Relaxed crystal structures

Li2NiMnO4 (Imma), relaxed in r2SCAN+U:
{"group": "Imma", "cell": {"a": 5.728, "b": 5.847, "c": 8.227}, "sites": [["Li", "4a", 0, 0, 0], ["Li", "4c", 0.25, 0.25, 0.25], ["Ni", "4b", 0, 0, 0.5], ["Mn", "4d", 0.25, 0.25, 0.75], ["O", "8h", 0, 0.0268, 0.7512], ["O", "8i", 0.2453, 0.25, 0.5197]]}

LiMn2O4 (R-3m), relaxed in r2SCAN+U:
{"group": "R-3m", "cell": {"a": 5.735, "c": 15.083}, "sites": [["Li", "6c", 0, 0, 0.3881], ["Mn", "3a", 0, 0, 0], ["Mn", "9d", 0.5, 0, 0.5], ["O", "6c", 0, 0, 0.2343], ["O", "18h", 0.1532, 0.8468, 0.0984]]}

LiMn3O4 (Immm), relaxed in r2SCAN+U:
{"group": "Immm", "cell": {"a": 5.994, "b": 6.007, "c": 8.993}, "sites": [["Mn", "2a", 0, 0, 0], ["Mn", "2b", 0, 0.5, 0.5], ["Li", "2c", 0.5, 0.5, 0], ["Li", "2d", 0.5, 0, 0.5], ["Mn", "8k", 0.25, 0.25, 0.25], ["O", "8n", 0.2312, 0.2285, 0], ["O", "4i", 0, 0, 0.2633], ["O", "4j", 0.5, 0, 0.2494]]}

Mn7O8 (I4/mmm), relaxed in r2SCAN+U:
{"group": "I4/mmm", "cell": {"a": 6.021, "c": 9.236}, "sites": [["Mn", "2a", 0, 0, 0], ["Mn", "4c", 0, 0.5, 0], ["Mn", "8f", 0.25, 0.25, 0.25], ["O", "4d", 0, 0.5, 0.25], ["O", "4e", 0, 0, 0.2425], ["O", "8h", 0.2279, 0.2279, 0]]}

Mn7O8 (Fm-3m), relaxed in PBE+U:
{"group": "Fm-3m", "cell": {"a": 8.927}, "sites": [["Mn", "4a", 0, 0, 0], ["Mn", "24d", 0, 0.25, 0.25], ["O", "8c", 0.25, 0.25, 0.25], ["O", "24e", 0.2193, 0, 0]]}

Mn7O8 (I4/mmm), relaxed in PBE+U:
{"group": "I4/mmm", "cell": {"a": 6.104, "c": 9.436}, "sites": [["Mn", "2a", 0, 0, 0], ["Mn", "4c", 0, 0.5, 0], ["Mn", "8f", 0.25, 0.25, 0.25], ["O", "4d", 0, 0.5, 0.25], ["O", "4e", 0, 0, 0.2416], ["O", "8h", 0.2274, 0.2274, 0]]}
